Relaxed structures: amorphous Lu0.9La0.1O1.5 on GaN

The learned potential PET-MAD made the insulator by melting and quenching. DFT then relaxed each cell, the stacks only partly.

A cell of the glass alone (4 La, 36 Lu and 60 O atoms), relaxed in r2SCAN:
100
Lattice="11.3965 0.4271 0.37 0.4271 11.0636 -0.1443 0.37 -0.1443 11.5255" pbc="T T T"
Lu 2.553 10.902 0.146
O 7.189 11.253 0.089
Lu 1.089 5.297 0.226
Lu 11.252 2.738 0.479
O 5.557 2.97 0.634
O 9.933 10.051 0.634
Lu 3.886 7.487 0.725
La 9.073 6.387 0.783
O 2.016 8.766 0.868
O 9.373 1.824 1.174
O 11.151 7.396 1.16
Lu 4.023 4.272 1.313
Lu 7.74 9.592 1.363
O 0.589 0.854 1.62
Lu 4.971 0.993 1.552
La 7.635 3.161 1.754
O 11.393 4.373 1.918
O 2.572 6.007 1.865
O 3.561 11.074 2.051
Lu 10.514 11.202 2.251
Lu 0.966 7.694 2.485
O 8.125 7.801 2.524
O 4.907 7.654 2.577
O 6.086 10.323 2.559
O 3.585 2.671 2.771
O 8.504 5.064 2.84
O 5.327 4.95 3.021
O 8.708 10.513 3.131
O 6.38 1.935 3.202
Lu 1.874 1.509 3.253
Lu 4.195 9.574 3.431
Lu 6.798 6.477 3.613
O 11.289 9.766 3.676
Lu 10.503 4.895 3.763
Lu 3.675 6.284 3.978
O 2.505 8.105 4.017
O 10.955 6.93 4.13
Lu 9.284 8.686 4.321
Lu 5.084 3.254 4.379
Lu 7.021 11.222 4.372
O 0.487 2.784 4.582
O 2.381 0.111 4.791
O 5.326 9.891 5.171
O 3.514 4.461 5.298
O 5.206 6.864 5.337
O 7.949 7.121 5.311
La 1.208 9.58 5.445
O 7.977 9.8 5.725
O 5.236 1.568 5.765
O 9.759 4.938 5.769
O 6.352 4.339 5.933
O 8.461 1.421 6.019
O 10.47 8.886 6.346
Lu 1.883 3.47 6.393
Lu 10.838 6.738 6.374
Lu 10.252 2.799 6.462
O 1.291 5.654 6.495
Lu 6.335 8.454 6.467
Lu 3.722 0.202 6.583
Lu 7.921 5.542 6.893
Lu 9.457 10.721 6.998
Lu 4.6 5.399 7.098
O 10.954 0.73 7.163
O 2.609 9.854 7.249
La 6.807 2.441 7.333
O 2.436 1.62 7.63
O 8.706 3.713 7.76
O 11.462 3.726 8.016
O 4.827 7.309 8.019
O 7.589 7.466 8.043
O 5.365 10.254 8.049
O 2.956 4.309 8.18
O 10.334 6.603 8.502
O 6.274 5.007 8.555
Lu 0.873 5.257 8.624
Lu 0.87 0.249 8.662
Lu 3.838 8.967 8.831
O 8.348 10.434 8.804
Lu 9.222 8.339 9.127
O 5.272 2.222 9.151
Lu 3.217 2.569 9.511
O 10.856 9.765 9.517
Lu 9.717 3.55 9.6
Lu 6.272 6.941 9.744
O 7.861 2.063 9.821
Lu 6.01 0.27 9.856
O 2.139 9.748 9.918
O 10.636 1.72 10.121
O 1.676 6.604 10.052
Lu 6.488 3.727 10.328
O 1.763 1.296 10.438
O 5.009 8.452 10.613
Lu 9.125 0.323 10.687
Lu 0.723 8.389 10.74
O 11.348 4.611 10.772
O 8.216 7.804 10.944
O 4.356 0.449 11.157
O 8.383 4.457 11.159
O 2.975 3.735 11.302
O 5.39 5.643 11.367

A cell of the glass alone (4 La, 36 Lu and 60 O atoms), relaxed in r2SCAN:
100
Lattice="11.2317 -0.3419 -0.0171 -0.3419 11.1338 0.2802 -0.0171 0.2802 11.3765" pbc="T T T"
O 4.021 2.154 0.126
Lu 10.737 3.127 0.379
O 5.687 4.917 0.402
O 6.967 1.823 0.607
O 8.478 6.869 0.648
O 8.25 9.881 0.718
Lu 1.188 10.403 0.938
Lu 10.558 6.635 1.098
La 2.98 4.083 1.248
Lu 4.948 0.588 1.333
Lu 3.277 7.829 1.281
O 0.09 0.61 1.515
Lu 6.441 8.918 1.507
O 9.036 3.786 1.704
Lu 7.318 5.482 1.808
O 2.868 0.362 2.093
O 0.662 3.369 2.179
O 1.709 8.794 2.515
O 4.516 9.383 2.466
Lu 9.452 10.149 2.519
Lu 7.568 2.384 2.585
O 0.445 6.005 2.651
O 6.488 7.162 2.833
O 10.088 8.186 2.839
O 3.443 6.209 2.977
O 5.887 1.064 3.239
Lu 1.226 1.553 3.212
O 3.141 3.153 3.346
O 6.361 3.909 3.385
O 7.467 9.86 3.448
Lu 10.447 4.079 3.517
O 8.781 5.572 3.819
Lu 2.913 9.954 3.925
Lu 0.456 7.622 4.01
O 10.669 -0.188 4.142
Lu 4.9 7.125 4.292
O 8.734 2.79 4.376
Lu 2.416 4.975 4.436
Lu 4.862 2.587 4.468
La 8.281 7.751 4.506
O 0.269 2.881 4.811
O 2.164 0.37 4.912
Lu 6.123 10.49 5.068
Lu 7.59 4.513 5.291
O 1.747 8.725 5.308
O 4.474 9.015 5.251
O 0.56 5.649 5.388
Lu 9.758 1.288 5.492
O 6.336 6.233 5.62
O 10.357 7.964 5.661
O 4.971 0.796 5.783
O 3.548 6.217 5.858
Lu 0.188 10.203 5.941
O 3.073 3.5 6.016
O 7.811 0.497 6.075
O 5.944 3.417 6.223
O 7.211 8.852 6.3
Lu 0.791 3.741 6.708
Lu 3.079 0.987 6.805
Lu 3.074 8.147 6.934
Lu 4.457 4.74 7.185
O 8.672 5.584 7.194
O 10.062 2.505 7.264
Lu 10.691 6.649 7.34
O 10.221 10.942 7.261
Lu 6.347 1.554 7.368
Lu 6.822 7.037 7.662
Lu 8.196 10.044 7.826
O 1.548 2.127 7.885
O 2.385 10.119 7.871
O 0.012 5.046 8.244
O 1.548 7.416 8.378
O 4.695 7.747 8.369
O 4.435 1.668 8.522
Lu 9.219 3.843 8.597
O 6.017 5.332 8.748
O 10.326 8.316 8.652
Lu 10.929 0.976 8.833
O 7.458 2.61 8.895
O 6.545 11.033 8.907
O 3.401 4.598 9.097
O 7.5 8.378 9.111
Lu 1.051 9.302 9.475
La 4.695 9.846 9.717
O 9.117 10.735 9.702
Lu 2.676 2.29 9.751
Lu 1.456 5.617 9.761
O 1.363 0.484 10.026
O 9.811 2.337 10.146
Lu 4.747 6.437 10.204
La 5.84 3.408 10.317
Lu 7.904 0.704 10.456
Lu 9.034 8.725 10.517
O 1.469 3.678 10.833
O 10.89 5.402 10.997
O 2.649 9.49 11.058
O 2.83 6.419 11.301
O 5.141 8.145 11.422
O -0.116 9.015 11.395
O 5.646 10.877 11.54

A cell of the glass alone (4 La, 36 Lu and 60 O atoms), relaxed in r2SCAN:
100
Lattice="11.6203 0.3999 -0.0831 0.3999 10.8214 -0.0741 -0.0831 -0.0741 11.3067" pbc="T T T"
O 11.702 8.519 0.007
O 5.869 6.463 0.158
O 10.859 2.325 0.264
Lu 11.82 11.022 0.335
Lu 4.006 3.56 0.744
O 3.88 1.485 0.888
Lu 9.819 4.206 1.145
O 8.799 6.163 1.103
Lu 4.401 7.708 1.063
Lu 9.753 8.066 1.105
O 2.282 10.121 1.147
O 2.502 6.762 1.218
O 5.421 9.661 1.173
La 8.122 11.076 1.29
O 5.961 4.028 1.61
Lu 6.885 5.859 1.944
O 10.405 10.27 1.876
O 2.219 3.444 1.977
Lu 2.118 1.385 2.196
O 8.64 2.444 2.312
La 1.435 8.305 2.599
O 8.287 8.818 2.709
O 11.036 7.519 2.828
O 5.467 7.213 3.003
O 10.697 4.271 3.122
Lu 5.129 10.314 3.183
O 0.481 0.675 3.406
O 6.388 0.964 3.354
Lu 6.728 3.192 3.489
La 1.23 4.803 3.53
Lu 10.244 2.078 3.712
O 3.344 1.001 3.807
O 7.731 5.323 3.838
O 3.391 9.107 3.822
Lu 10.126 9.106 3.964
Lu 7.172 7.748 4.27
O 2.141 6.754 4.395
O 5.023 3.923 4.625
O 9.683 11.101 4.835
Lu 9.696 5.436 4.875
Lu 2.116 10.617 4.937
Lu 4.098 7.244 4.966
O 6.21 9.617 5.008
O 1.758 3.146 5.096
O 9.08 7.642 5.249
O 0.404 9.061 5.19
Lu 7.232 0.56 5.335
Lu 3.664 2.488 5.399
O 7.34 2.649 5.482
O 10.133 3.264 5.488
O 11.698 5.624 5.77
O 6.272 6.863 6.046
O 3.21 0.524 6.412
O 0.461 0.9 6.562
Lu 5.696 4.735 6.581
O 3.623 5.768 6.62
Lu 0.353 3.143 6.673
La 1.23 7.021 6.679
O 3.599 8.512 6.69
Lu 10.926 10.724 6.683
Lu 8.671 3.128 7.036
O 8.929 5.346 7.012
Lu 5.162 10.001 7.014
O 4.455 3.058 7.324
Lu 8.072 7.338 7.293
O 6.456 0.488 7.355
O 9.527 9.075 7.719
O 9.069 1.149 7.847
O 0.85 9.42 8.105
Lu 1.89 0.543 8.23
O 1.739 2.783 8.332
O 6.982 3.541 8.257
O 6.578 8.779 8.332
Lu 4.117 7.34 8.412
O 10.573 3.411 8.627
O 5.297 5.667 8.641
Lu 3.334 4.343 8.701
Lu 5.575 1.905 8.812
Lu 8.207 10.38 8.822
O 11.287 6.837 8.864
O 4.002 0.247 8.989
O 2.359 6.392 8.954
Lu 9.81 5.364 9.284
Lu 11.058 8.896 9.257
O 7.955 6.527 9.367
Lu 9.27 2.034 9.905
O 4.84 3.432 10.116
Lu 6.61 4.724 10.053
O 10.284 10.772 10.092
O 1.381 0.729 10.339
O 7.235 1.151 10.258
Lu 0.703 2.84 10.298
Lu 6.666 7.988 10.312
O 4.344 8.403 10.302
O 8.574 3.946 10.601
O 2.315 4.218 10.64
Lu 1.188 6.117 10.766
O 11.208 5.054 11.044
O 8.28 9.126 10.963
Lu 3.803 10.511 10.968

A cell of the glass alone (4 La, 36 Lu and 60 O atoms), relaxed in r2SCAN:
100
Lattice="11.4392 0.3976 -0.0051 0.3976 11.4674 -0.3469 -0.0051 -0.3469 11.3043" pbc="T T T"
Lu 8.999 10.166 -0.166
Lu 3.907 1.471 0.009
O 6.816 5.774 0.009
O 10.434 6.581 -0.006
O 8.38 3.224 0.136
O 4.616 8.441 0.067
Lu 1.502 10.423 0.075
O 3.578 10.925 0.24
O 0.154 3.27 0.919
Lu 11.326 8.21 0.908
O 7.196 9.289 1.045
Lu 3.217 7.005 1.075
O 5.612 0.702 1.166
O 11.425 0.857 1.272
Lu 5.246 10.189 1.427
O 1.853 8.859 1.536
O 1.22 6.199 1.559
O 3.118 2.407 1.744
O 8.269 0.654 1.76
Lu 7.718 4.862 1.808
O 9.91 9.489 1.797
Lu 10.39 11.562 2.429
Lu 1.093 2.083 2.451
O 6.352 3.366 2.571
O 4.14 5.872 2.577
O 7.226 6.741 2.749
Lu 4.26 3.789 2.797
O 4.618 8.907 3.042
Lu 6.563 1.082 3.122
Lu 8.211 8.682 3.053
O 9.303 4.822 3.338
Lu 2.627 9.665 3.444
La 11.454 5.871 3.537
O 10.673 1.96 3.662
O 1.487 3.75 3.744
O 4.761 0.114 3.808
O 7.665 10.672 3.848
O 1.702 0.268 3.852
Lu 5.404 6.988 3.928
O 9.802 7.63 4.295
O 10.438 10.836 4.479
Lu 9.117 3.091 4.578
O 4.092 3.254 4.812
O 1.359 8.715 4.775
O 7.373 1.92 4.932
O 7.016 8.236 4.925
Lu 5.684 9.927 4.981
Lu 3.439 1.117 5.182
Lu 8.286 6.389 5.438
Lu 0.137 0.511 5.474
O 6.149 5.642 5.495
O 4.267 8.021 5.615
Lu 10.795 8.993 5.64
O 3.639 10.634 5.645
Lu 2.214 3.945 5.747
O 0.882 5.622 5.805
Lu 8.264 0.106 5.985
O 9.785 1.745 6.231
O 1.603 1.979 6.242
O 8.752 4.358 6.206
La 6.089 3.432 6.345
Lu 2.441 9.128 6.576
O 6.815 10.729 6.664
O 0.94 10.795 6.856
O 4.473 1.781 7.109
O 9.552 10.18 7.111
O 8.745 7.325 7.271
La 5.007 6.714 7.378
O 3.116 4.895 7.522
O 0.404 8.178 7.495
Lu 1.462 6.336 7.764
Lu 9.474 3.024 7.891
Lu 7.781 9.182 8.031
O 7.495 2.197 8.169
O 3.105 7.872 8.248
Lu 5.755 0.713 8.471
La 1.904 0.976 8.457
O 5.696 4.663 8.471
Lu 11.204 10.418 8.582
O 5.891 8.289 8.881
O 0.313 5.247 9.038
O 8.877 4.675 9.085
O 11.053 2.146 9.161
Lu 9.772 6.499 9.185
O 1.87 10.303 9.32
O 3.993 -0.102 9.358
Lu 3.825 4.009 9.369
Lu 4.036 9.336 9.594
O 7.365 10.809 9.587
Lu 7.122 3.905 9.873
O 8.507 8.168 9.912
O 2.588 2.469 10.072
O 5.57 2.246 10.294
O 9.468 0.06 10.473
O 11.243 9.2 10.588
O 2.942 5.352 10.723
Lu 6.634 7.47 10.868
Lu 10.333 1.941 11.135
Lu 0.817 4.566 11.076
Lu 7.24 1.022 11.245

A cell of the glass alone (4 La, 36 Lu and 60 O atoms), relaxed in r2SCAN:
100
Lattice="11.6508 -0.0385 0.0044 -0.0385 11.0452 -0.0325 0.0044 -0.0325 11.2859" pbc="T T T"
Lu 8.378 1.63 0.195
Lu 5.653 3.62 0.187
O 5.763 5.746 0.387
O 4.166 1.992 0.563
O 6.64 10.951 0.69
O 7.876 3.605 0.927
O 8.561 8.037 0.924
La 10.575 4.14 1.091
Lu 10.673 7.655 1.075
Lu 1.899 10.393 1.145
O 0.76 6.32 1.185
O 0.888 3.071 1.554
O 3.624 7.571 1.77
O 9.264 0.519 1.91
O 0.477 9.017 2.124
O 5.276 3.863 2.325
O 3.594 10.827 2.424
Lu 5.161 6.037 2.513
O 6.294 7.985 2.483
O 10.003 6.26 2.632
Lu 7.439 10.767 2.665
Lu 4.218 2.039 2.833
Lu 1.706 7.392 2.795
O 1.122 0.479 2.902
O 6.483 1.568 3.14
Lu 7.415 3.567 3.081
Lu 8.229 7.31 3.121
Lu 4.659 9.14 3.09
Lu 10.749 10.592 3.306
O 9.577 3.643 3.622
O 6.991 5.594 3.608
O 8.908 9.354 3.623
Lu 0.811 2.518 3.72
O 2.808 3.326 3.889
O 3.005 8.687 4.358
O 6.151 10.101 4.388
Lu 2.324 10.756 4.518
Lu 10.515 5.41 4.561
O 4.309 6.168 4.608
O 0.815 6.646 4.584
O 10.654 1.219 4.667
O 4.102 1.019 4.94
O 0.22 9.814 5.121
O 0.402 4.068 5.162
Lu 6.19 1.17 5.297
O 7.141 3.242 5.281
Lu 2.412 5 5.279
O 8.871 7.001 5.292
Lu 7.828 9.191 5.5
O 1.53 1.351 5.645
Lu 9.189 2.504 5.568
Lu 6.164 5.447 5.66
O 8.12 0.397 5.831
O 6.234 7.785 6.197
Lu 4.006 8.021 6.277
Lu 0.86 8.086 6.303
Lu 11.529 0.399 6.52
O 9.742 4.454 6.5
O 4.761 4.233 6.767
O 2.473 6.687 6.775
La 3.301 2.034 7.017
O 2.558 9.566 6.976
O 2.201 4.091 7.29
Lu 9.012 6.253 7.268
O 6.067 1.489 7.414
O 8.463 9.325 7.498
O 9.898 1.588 7.614
La 0.009 3.711 7.74
O 7.127 5.334 7.711
O 11.049 7.11 7.651
Lu 7.934 0.349 8.04
Lu 6.178 3.45 8.225
O -0.003 10.114 8.185
O 0.953 1.63 8.333
Lu 3.553 5.471 8.36
O 4.576 7.413 8.397
Lu 6.575 8.132 8.369
Lu 10.222 8.689 8.89
Lu 2.132 10.345 9.019
O 3.511 0.909 9.087
O 8.479 7.327 9.191
O 6.417 10.193 9.156
Lu 11.009 0.819 9.635
O 4.573 3.913 9.556
O 0.634 4.259 9.921
O 9.134 10.723 9.907
O 6.721 2.084 10.077
O 2.756 6.325 10.137
Lu 5.104 0.443 10.397
Lu 0.709 6.316 10.355
O 6.341 7.915 10.521
O 11.538 8.305 10.498
O 10.159 2.35 10.749
O 3.387 9.645 10.737
O 1.121 0.385 10.832
La 2.069 2.652 10.823
Lu 4.258 7.593 10.882
Lu 7.658 9.486 10.913
O 10.022 5.903 11.036
Lu 7.839 6.348 11.002

A cell of the glass alone (4 La, 36 Lu and 60 O atoms), relaxed in r2SCAN:
100
Lattice="11.3412 0.2407 0.0455 0.2407 11.56 0.0285 0.0455 0.0285 11.2926" pbc="T T T"
O 7.655 9.435 0.425
Lu 0.947 7.232 0.57
O 9.786 11.509 0.552
O 0.208 2.957 0.741
Lu 4.362 5.472 0.745
Lu 9.706 4.529 0.771
O 0.926 0.23 0.873
O 10.463 8.773 1.139
O 1.85 9.143 1.202
Lu 3.145 10.949 1.247
Lu 5.717 8.709 1.344
O 5.476 2.752 1.444
O 8.622 6.426 1.449
O 8.775 2.804 1.462
Lu 7.227 1.549 1.611
Lu 10.556 1.504 1.77
O 5.27 6.793 2.134
Lu 8.873 10.192 2.144
O 3.511 4.586 2.594
O 0.936 6.791 2.684
O 4.05 9.498 2.699
O 3.373 0.685 2.914
Lu 9.979 6.976 2.918
O 8.652 0.634 3.027
O 10.346 4.86 2.954
O 6.829 9.802 3.023
La 1.166 4.075 3.15
Lu 4.38 2.607 3.381
Lu 2.119 8.617 3.383
O 0.115 1.807 3.623
O 9.514 8.985 3.747
Lu 4.636 6.016 3.922
O 0.944 10.277 3.951
Lu 5.022 10.817 4.164
Lu 1.762 0.61 4.441
O 5.469 1.239 4.694
Lu 7.555 8.589 4.712
La 9.371 2.364 4.796
O 2.669 2.679 4.777
O 5.635 4.336 4.829
O 8.68 6.603 4.753
O 3.294 7.375 4.957
O 5.994 7.148 5.089
Lu 10.722 9.883 5.334
O 0.746 4.787 5.43
O 3.326 10.522 5.53
O 9.681 0.307 5.831
O 6.058 9.84 5.789
O 0.424 7.69 5.856
Lu 7.1 5.535 6.045
Lu 10.345 6.226 5.979
O 7.575 2.333 6.249
Lu 2.085 6.295 6.35
O 8.686 9.45 6.348
O 1.438 0.998 6.61
La 4.998 2.858 6.635
Lu 4.749 8.297 6.565
La 7.558 11.583 6.665
Lu 1.346 3.128 6.757
O 9.024 4.935 7.029
O 10.519 2.77 7.074
O 3.139 4.443 7.062
O 0.528 10.029 7.188
Lu 2.465 10.795 7.428
O 6.425 7.234 7.585
Lu 10.735 0.743 7.7
O 9.829 7.346 7.709
O 6.491 4.312 7.826
O 3.42 7.067 8.039
Lu 8.465 3.112 8.094
O 0.805 5.928 8.165
Lu 8.116 8.478 8.182
Lu 11.497 8.47 8.293
O 4.089 9.74 8.387
O 5.152 1.381 8.527
O 8.771 0.939 8.577
O 7.082 10.307 8.765
O 1.652 3.181 8.995
Lu 10.086 5.637 9.026
Lu 2.654 5.04 9.111
Lu 6.252 5.924 9.261
O 0.682 0.102 9.41
O 8.162 6.727 9.624
O 9.835 9.42 9.568
Lu 5.294 11.048 9.604
Lu 3.539 8.211 9.939
O 9.117 4.006 9.955
O 1.369 8.574 9.967
O 4.659 4.4 10.152
Lu 8.504 11.15 10.193
Lu 1.417 1.758 10.552
Lu 5.069 2.333 10.59
O 5.292 7.168 10.752
O 3.449 1.041 10.898
O 10.77 6.335 10.932
O 6.601 0.781 11.004
O 2.695 6.251 11.022
Lu 0.307 10.172 11.118
Lu 9.021 7.831 11.223
O 4.514 9.836 11.204
